Relaxed structures: P213 CoSi(111) on Pnma BaI2(001)

3 cells of CoSi(111) on 2 of BaI2(001), with [1-21] along [1-10]; the film is strained by −1.4% and −4.2% in the plane and +2.4% along its normal. The learned potential PET-MAD placed the film on the substrate, for up to three pairs of terminations. DFT then relaxed up to 6 Å on each side of the interface, with the rest of the substrate held and the rest of the film rigid, and the same atoms of each slab alone.

The interface (16 Ba, 60 Co, 32 I and 60 Si atoms), relaxed in r2SCAN+rVV10:
168
Lattice="5.2851 8.8954 0 -5.2851 8.8954 0 0 0 48" pbc="T T F"
I -1.33 8.767 7.159
I 3.955 8.767 7.159
I 1.316 3.152 7.966
Ba -3.974 6.72 8.017
Ba 1.312 6.72 8.017
I 1.316 12.047 7.966
I -1.331 5.596 9.823
I -1.331 14.492 9.823
Ba -1.334 11.037 10.119
Ba 3.952 11.037 10.119
I -3.967 8.65 10.865
I 1.318 8.65 10.865
I 1.321 4.21 12.558
I 1.321 13.105 12.558
Ba -1.321 6.655 13.074
Ba -1.321 15.551 13.074
I -1.321 10.17 13.607
I 3.964 10.17 13.607
I -3.964 7.62 15.103
I 1.321 7.62 15.103
Ba 1.321 2.24 15.635
Ba 1.321 11.135 15.635
I -1.321 4.686 16.152
I -1.321 13.581 16.152
I -1.321 9.133 17.906
I 3.964 9.133 17.906
Ba -3.964 6.688 18.422
Ba 1.321 6.688 18.422
I 1.321 3.173 18.955
I 1.321 12.068 18.955
I -1.321 5.723 20.451
I -1.321 14.618 20.451
Ba -1.321 11.103 20.983
Ba 3.964 11.103 20.983
I -3.964 8.657 21.5
I 1.321 8.657 21.5
I 1.292 4.343 23.231
I 1.368 13.234 23.259
Ba -1.327 6.737 23.703
Ba 4.005 6.825 23.758
I -1.279 10.028 24.305
I 3.956 10.324 24.294
I -4.295 7.683 26.24
Ba 1.353 2.285 26.289
I 1.799 7.654 26.277
I -1.315 13.344 26.312
Ba 1.315 11.171 26.379
I -1.25 5.104 26.788
Co 2.714 7.539 28.823
Co 0.088 16.622 28.818
Co -2.501 4.511 28.916
Co 0.058 4.728 28.925
Co -1.406 6.747 28.929
Co 3.873 9.753 28.92
Co -1.398 12.749 28.863
Co -2.471 10.444 28.978
Co -0.001 10.7 28.973
Si -3.629 6.323 29.448
Si -0.973 8.822 29.416
Si -1.009 14.832 29.425
Si -0.966 2.892 29.524
Si 1.705 3.366 29.469
Si 0.726 6.848 29.486
Si 1.646 9.323 29.475
Si -4.551 9.806 29.48
Si 0.728 12.798 29.455
Co 2.239 5.375 30.292
Co -3.032 8.324 30.293
Co 2.225 11.305 30.282
Si 3.999 8.305 30.547
Si -1.293 5.344 30.623
Si -1.311 11.314 30.623
Co 0.351 3.864 31.346
Co -0.765 7.484 31.347
Co 1.841 7.713 31.318
Co -0.768 13.438 31.319
Co 1.838 13.64 31.331
Co 0.352 15.728 31.305
Co -0.765 1.557 31.381
Co 0.356 9.788 31.384
Co -3.45 10.674 31.359
Si -1.855 3.331 32.143
Si 0.803 5.922 32.142
Si 3.437 6.304 32.127
Si -2.831 6.855 32.14
Si -4.486 8.877 32.139
Si -1.845 9.266 32.128
Si 2.46 9.821 32.138
Si 0.799 11.851 32.136
Si -2.828 12.793 32.143
Co -1.282 5.375 32.901
Co 4.001 8.337 32.872
Co -1.28 11.31 32.897
Si 0.469 2.398 33.124
Si 0.466 8.323 33.117
Si 0.464 14.268 33.102
Co 1.002 4.503 33.935
Co 2.082 6.846 33.922
Co -4.286 7.466 33.934
Co -1.664 7.728 33.923
Co -3.199 9.807 33.927
Co 0.998 10.434 33.941
Co 3.623 10.693 33.931
Co 2.078 12.777 33.923
Co -1.66 13.665 33.921
Si -0.086 0.364 34.731
Si -1.077 3.898 34.733
Si -2.716 5.931 34.741
Si -0.086 6.294 34.731
Si 2.569 8.896 34.741
Si -1.077 9.829 34.733
Si -2.716 11.862 34.741
Si -0.086 12.224 34.731
Si -1.077 15.759 34.733
Co 0.476 2.412 35.456
Co 0.476 8.342 35.456
Co 0.476 14.272 35.456
Si 2.229 5.367 35.694
Si -3.056 8.332 35.694
Si 2.229 11.298 35.694
Co -2.527 4.512 36.516
Co 0.094 4.763 36.503
Co -1.435 6.844 36.507
Co 2.758 7.477 36.516
Co 3.85 9.809 36.507
Co -2.527 10.442 36.516
Co 0.094 10.693 36.503
Co -1.435 12.774 36.507
Co 0.094 16.623 36.503
Si -0.957 2.971 37.308
Si 1.679 3.329 37.303
Si -3.607 6.294 37.303
Si 0.683 6.862 37.306
Si -0.957 8.901 37.308
Si 1.679 9.259 37.303
Si -4.602 9.828 37.306
Si 0.683 12.793 37.306
Si -0.957 14.831 37.308
Co 2.237 5.38 37.984
Co -3.048 8.345 37.984
Co 2.237 11.31 37.984
Si -1.293 5.368 38.265
Si 3.992 8.333 38.265
Si -1.293 11.299 38.265
Co -0.77 1.594 39.073
Co 0.374 3.857 39.077
Co -0.77 7.524 39.073
Co 1.809 7.698 39.086
Co 0.374 9.787 39.077
Co -3.476 10.663 39.086
Co -0.77 13.455 39.073
Co 1.809 13.628 39.086
Co 0.374 15.717 39.077
Si -1.886 3.328 39.962
Si 0.81 5.895 39.972
Si 3.399 6.293 39.962
Si -2.815 6.876 39.955
Si -4.475 8.86 39.972
Si -1.886 9.259 39.962
Si 2.47 9.841 39.955
Si 0.81 11.825 39.972
Si -2.815 12.806 39.955
Co -1.283 5.372 40.418
Co 4.002 8.338 40.418
Co -1.283 11.303 40.418
Si 0.439 2.401 40.88
Si 0.439 8.332 40.88
Si 0.439 14.262 40.88

The strained slab of P213 CoSi(111) alone (60 Co and 60 Si atoms), relaxed in r2SCAN+rVV10:
120
Lattice="5.2851 8.8954 0 -5.2851 8.8954 0 0 0 25.6" pbc="T T F"
Co -2.465 4.561 6.819
Co 0.022 4.788 6.819
Co -1.405 6.774 6.825
Co 2.82 7.526 6.819
Co 3.88 9.739 6.826
Co -2.465 10.491 6.819
Co 0.022 10.718 6.819
Co -1.405 12.704 6.825
Co 0.022 16.648 6.819
Si -0.97 2.92 7.305
Si 1.66 3.39 7.256
Si -3.625 6.355 7.256
Si 0.752 6.878 7.273
Si -0.97 8.851 7.305
Si 1.66 9.32 7.256
Si -4.534 9.844 7.273
Si 0.752 12.809 7.273
Si -0.97 14.781 7.305
Co 2.24 5.376 8.156
Co -3.045 8.341 8.156
Co 2.24 11.306 8.156
Si -1.289 5.366 8.492
Si 3.996 8.331 8.492
Si -1.289 11.296 8.492
Co -0.766 1.583 9.231
Co 0.365 3.865 9.217
Co -0.766 7.513 9.231
Co 1.829 7.712 9.208
Co 0.365 9.795 9.218
Co -3.456 10.677 9.208
Co -0.766 13.443 9.231
Co 1.829 13.642 9.208
Co 0.365 15.726 9.217
Si -1.852 3.346 9.997
Si 0.803 5.924 9.999
Si 3.433 6.311 9.997
Si -2.823 6.862 9.998
Si -4.482 8.889 9.999
Si -1.852 9.276 9.997
Si 2.462 9.827 9.998
Si 0.803 11.854 9.999
Si -2.823 12.792 9.998
Co -1.279 5.383 10.766
Co 4.006 8.348 10.766
Co -1.279 11.313 10.766
Si 0.472 2.406 10.98
Si 0.472 8.336 10.98
Si 0.472 14.267 10.98
Co 1.002 4.51 11.804
Co 2.087 6.851 11.795
Co -4.283 7.475 11.804
Co -1.66 7.735 11.794
Co -3.198 9.817 11.795
Co 1.002 10.441 11.804
Co 3.625 10.7 11.794
Co 2.087 12.782 11.795
Co -1.66 13.665 11.794
Si -0.082 0.37 12.598
Si -1.073 3.905 12.6
Si -2.712 5.938 12.608
Si -0.082 6.301 12.598
Si 2.573 8.903 12.608
Si -1.073 9.835 12.6
Si -2.712 11.868 12.608
Si -0.082 12.231 12.598
Si -1.073 15.766 12.6
Co 0.48 2.418 13.322
Co 0.48 8.349 13.322
Co 0.48 14.279 13.322
Si 2.233 5.374 13.561
Si -3.052 8.339 13.561
Si 2.233 11.304 13.561
Co -2.523 4.519 14.383
Co 0.097 4.769 14.369
Co -1.431 6.851 14.373
Co 2.762 7.484 14.383
Co 3.854 9.816 14.373
Co -2.523 10.449 14.383
Co 0.098 10.7 14.369
Co -1.431 12.781 14.373
Co 0.097 16.63 14.369
Si -0.954 2.978 15.174
Si 1.682 3.335 15.17
Si -3.603 6.301 15.17
Si 0.687 6.869 15.173
Si -0.954 8.908 15.174
Si 1.682 9.266 15.17
Si -4.598 9.834 15.173
Si 0.687 12.799 15.173
Si -0.953 14.838 15.174
Co 2.241 5.386 15.85
Co -3.044 8.352 15.85
Co 2.241 11.317 15.85
Si -1.29 5.375 16.131
Si 3.996 8.34 16.131
Si -1.29 11.305 16.131
Co -0.767 1.601 16.939
Co 0.378 3.863 16.943
Co -0.767 7.531 16.939
Co 0.378 9.793 16.943
Co -0.767 13.461 16.939
Co 0.378 15.724 16.943
Co 1.813 7.705 16.953
Co -3.473 10.67 16.953
Co 1.813 13.635 16.953
Si -1.882 3.335 17.828
Si 0.814 5.902 17.839
Si 3.403 6.3 17.828
Si -2.811 6.883 17.822
Si -4.471 8.867 17.839
Si -1.882 9.265 17.828
Si 2.474 9.848 17.822
Si 0.814 11.832 17.839
Si -2.811 12.813 17.822
Co -1.279 5.379 18.285
Co 4.006 8.344 18.285
Co -1.279 11.309 18.285
Si 0.443 2.408 18.746
Si 0.443 8.338 18.746
Si 0.443 14.269 18.746

The interface (16 Ba, 60 Co, 32 I and 60 Si atoms), relaxed in r2SCAN+rVV10:
168
Lattice="5.2851 8.8954 0 -5.2851 8.8954 0 0 0 48" pbc="T T F"
I -1.33 8.767 7.035
I 3.955 8.767 7.035
I 1.316 3.152 7.842
I 1.316 12.047 7.842
Ba -3.974 6.72 7.892
Ba 1.312 6.72 7.892
I -1.331 5.596 9.699
I -1.331 14.492 9.699
Ba -1.334 11.037 9.995
Ba 3.952 11.037 9.995
I -3.967 8.65 10.741
I 1.318 8.65 10.741
I 1.321 4.21 12.434
I 1.321 13.105 12.434
Ba -1.321 6.655 12.95
Ba -1.321 15.551 12.95
I -1.321 10.17 13.483
I 3.964 10.17 13.483
I -3.964 7.62 14.979
I 1.321 7.62 14.979
Ba 1.321 2.24 15.511
Ba 1.321 11.135 15.511
I -1.321 4.686 16.027
I -1.321 13.581 16.027
I -1.321 9.133 17.782
I 3.964 9.133 17.782
Ba -3.964 6.688 18.298
Ba 1.321 6.688 18.298
I 1.321 3.173 18.831
I 1.321 12.068 18.831
I -1.321 5.723 20.327
I -1.321 14.618 20.327
Ba -1.321 11.103 20.859
Ba 3.964 11.103 20.859
I -3.964 8.657 21.375
I 1.321 8.657 21.375
I 1.221 12.681 22.905
I 1.289 4.272 23.073
Ba -0.999 6.92 23.407
Ba 3.838 6.689 23.602
I 4.109 10.079 24.37
I -1.697 10.209 24.373
I -3.689 6.789 25.316
I 1.225 7.472 25.869
Ba 1.12 10.998 26.07
I -1.022 13.812 26.805
Ba -4.056 9.74 26.943
I -0.74 3.941 27.311
Si -2.494 6.89 28.625
Si 2.809 9.712 28.603
Si -2.521 12.596 28.628
Co -0.863 2.4 29.418
Co 0.686 4.415 29.37
Co -1.919 4.732 29.424
Co -0.863 14.234 29.416
Co 3.412 7.654 29.479
Co -0.856 8.344 29.468
Co 0.668 10.323 29.477
Co -1.921 10.637 29.514
Co 0.681 16.291 29.487
Si 2.253 5.852 29.99
Si 1.322 8.238 30.018
Si 4.918 9.24 30.047
Si 2.235 11.784 30.046
Si 1.299 14.191 30.022
Si 1.283 2.319 30.147
Si -0.342 6.289 30.072
Si -3.024 8.822 30.104
Si -0.359 12.185 30.066
Co 2.838 9.757 30.939
Co -2.445 6.78 30.954
Co -2.457 12.724 30.955
Si -0.7 3.855 31.164
Si -0.692 9.774 31.203
Si -0.692 15.681 31.179
Co -0.167 1.724 31.944
Co 0.939 5.342 31.901
Co 2.438 7.42 31.929
Co 0.948 11.265 31.949
Co 2.435 13.342 31.911
Co -0.157 13.576 31.94
Co -0.168 7.642 31.962
Co -4.342 8.301 31.966
Co -2.837 10.388 31.973
Si 3.046 5.316 32.749
Si 4.039 8.834 32.747
Si 1.396 3.287 32.761
Si -1.25 5.868 32.751
Si -2.236 8.278 32.766
Si 1.4 9.203 32.755
Si 3.052 11.243 32.754
Si -1.24 11.807 32.753
Si 1.4 15.131 32.756
Co -0.686 3.829 33.471
Co -0.681 9.757 33.489
Co -0.687 15.684 33.478
Si 1.069 6.794 33.705
Si -4.229 9.768 33.718
Si 1.067 12.734 33.709
Co -2.595 5.321 34.547
Co -1.069 7.411 34.544
Co 2.69 8.286 34.547
Co 4.216 10.376 34.544
Co -2.595 11.251 34.547
Co -1.069 13.341 34.544
Co 1.59 4.691 34.554
Co -3.695 7.656 34.554
Co 1.59 10.621 34.554
Si 0.512 2.908 35.339
Si -0.479 5.304 35.34
Si 3.167 6.236 35.348
Si 4.806 8.269 35.34
Si 0.512 8.838 35.339
Si -2.118 9.201 35.348
Si -0.479 11.234 35.34
Si 3.167 12.166 35.348
Si 0.512 14.768 35.339
Co 1.074 6.789 36.04
Co -4.211 9.755 36.04
Co 1.075 12.72 36.04
Si -2.459 6.801 36.303
Si 2.826 9.766 36.303
Si -2.459 12.731 36.303
Co -0.837 2.359 37.105
Co 0.691 4.438 37.099
Co -1.928 4.69 37.113
Co 3.357 7.655 37.113
Co -0.836 8.289 37.105
Co 0.691 10.368 37.099
Co -1.928 10.621 37.113
Co -0.837 14.22 37.105
Co 0.691 16.299 37.099
Si 1.281 2.335 37.924
Si 2.271 5.875 37.919
Si -0.357 6.233 37.923
Si 1.281 8.266 37.924
Si -3.014 8.841 37.919
Si 4.929 9.198 37.923
Si 2.271 11.806 37.919
Si -0.356 12.163 37.923
Si 1.281 14.196 37.924
Co -2.45 6.789 38.583
Co 2.835 9.754 38.583
Co -2.45 12.719 38.583
Si -0.697 3.835 38.869
Si -0.697 9.765 38.869
Si -0.697 15.695 38.869
Co -0.178 1.695 39.657
Co 0.954 5.329 39.658
Co 2.432 7.434 39.663
Co -0.178 7.625 39.657
Co -4.331 8.294 39.658
Co -2.853 10.399 39.663
Co 0.954 11.26 39.658
Co 2.432 13.364 39.663
Co -0.178 13.556 39.657
Si 1.372 3.249 40.539
Si 3.031 5.331 40.519
Si -1.225 5.874 40.531
Si -2.254 8.296 40.519
Si 4.06 8.839 40.531
Si 1.372 9.179 40.539
Si 3.031 11.261 40.519
Si -1.225 11.804 40.531
Si 1.372 15.109 40.539
Co -0.697 3.823 41.023
Co -0.697 9.753 41.023
Co -0.697 15.683 41.023

The strained slab of P213 CoSi(111) alone (60 Co and 60 Si atoms), relaxed in r2SCAN+rVV10:
120
Lattice="5.2851 8.8954 0 -5.2851 8.8954 0 0 0 25.6" pbc="T T F"
Si -2.476 6.804 6.544
Si 2.809 9.769 6.544
Si -2.476 12.735 6.544
Co -0.879 2.415 7.44
Co 0.651 4.39 7.422
Co -1.889 4.702 7.45
Co 3.396 7.667 7.45
Co -0.879 8.346 7.44
Co 0.651 10.32 7.422
Co -1.889 10.632 7.45
Co -0.879 14.276 7.44
Co 0.651 16.251 7.422
Si 2.229 5.852 7.945
Si -3.056 8.817 7.945
Si 2.229 11.782 7.945
Si 1.307 2.311 7.955
Si -0.363 6.28 7.974
Si 1.307 8.241 7.955
Si 4.922 9.246 7.974
Si -0.363 12.211 7.974
Si 1.307 14.172 7.955
Co -2.464 6.79 8.891
Co 2.821 9.755 8.891
Co -2.464 12.72 8.891
Si -0.702 3.848 9.156
Si -0.702 9.778 9.156
Si -0.702 15.709 9.156
Co -0.182 1.708 9.896
Co 0.944 5.342 9.883
Co 2.423 7.43 9.884
Co -0.182 7.638 9.896
Co -4.341 8.307 9.883
Co -2.862 10.395 9.884
Co 0.944 11.272 9.883
Co 2.423 13.361 9.884
Co -0.182 13.569 9.896
Si 1.384 3.278 10.704
Si 3.039 5.319 10.702
Si -1.257 5.872 10.7
Si -2.247 8.284 10.702
Si 4.028 8.837 10.7
Si 1.384 9.209 10.704
Si 3.039 11.249 10.702
Si -1.257 11.803 10.7
Si 1.384 15.139 10.704
Co -0.696 3.829 11.435
Co -0.696 9.76 11.435
Co -0.696 15.69 11.435
Si 1.053 6.801 11.658
Si -4.232 9.766 11.658
Si 1.053 12.731 11.658
Co 1.579 4.692 12.502
Co -2.606 5.322 12.495
Co -1.08 7.412 12.492
Co -3.707 7.657 12.502
Co 2.679 8.287 12.495
Co 4.205 10.377 12.492
Co 1.578 10.622 12.502
Co -2.606 11.252 12.495
Co -1.08 13.342 12.492
Si 0.5 2.909 13.287
Si -0.49 5.305 13.288
Si 3.155 6.237 13.296
Si 4.795 8.27 13.288
Si 0.5 8.839 13.287
Si -2.13 9.202 13.296
Si -0.49 11.235 13.288
Si 3.155 12.167 13.296
Si 0.5 14.769 13.287
Co 1.063 6.79 13.988
Co -4.222 9.755 13.988
Co 1.063 12.72 13.988
Si -2.47 6.802 14.251
Si 2.815 9.767 14.251
Si -2.47 12.732 14.251
Co 0.679 4.439 15.047
Co 0.679 10.369 15.047
Co 0.679 16.3 15.047
Co -0.848 2.36 15.053
Co -1.939 4.691 15.061
Co 3.346 7.656 15.061
Co -0.848 8.29 15.053
Co -1.939 10.621 15.061
Co -0.848 14.221 15.053
Si 1.269 2.336 15.872
Si 2.259 5.876 15.867
Si -0.368 6.234 15.871
Si 1.269 8.267 15.872
Si -3.026 8.842 15.867
Si 4.917 9.199 15.871
Si 2.259 11.807 15.867
Si -0.368 12.164 15.871
Si 1.269 14.197 15.872
Co -2.461 6.79 16.531
Co 2.824 9.755 16.531
Co -2.461 12.72 16.531
Si -0.709 3.836 16.817
Si -0.709 9.766 16.817
Si -0.709 15.696 16.817
Co -0.19 1.696 17.605
Co 0.943 5.33 17.606
Co 2.42 7.435 17.611
Co -0.19 7.626 17.605
Co -4.342 8.295 17.606
Co -2.865 10.4 17.611
Co 0.943 11.261 17.606
Co 2.42 13.365 17.611
Co -0.19 13.557 17.605
Si 1.36 3.25 18.487
Si 3.02 5.332 18.467
Si -1.236 5.875 18.479
Si -2.265 8.297 18.467
Si 4.049 8.84 18.479
Si 1.36 9.18 18.487
Si 3.02 11.262 18.467
Si -1.236 11.805 18.479
Si 1.36 15.11 18.487
Co -0.709 3.824 18.971
Co -0.709 9.754 18.971
Co -0.709 15.684 18.971
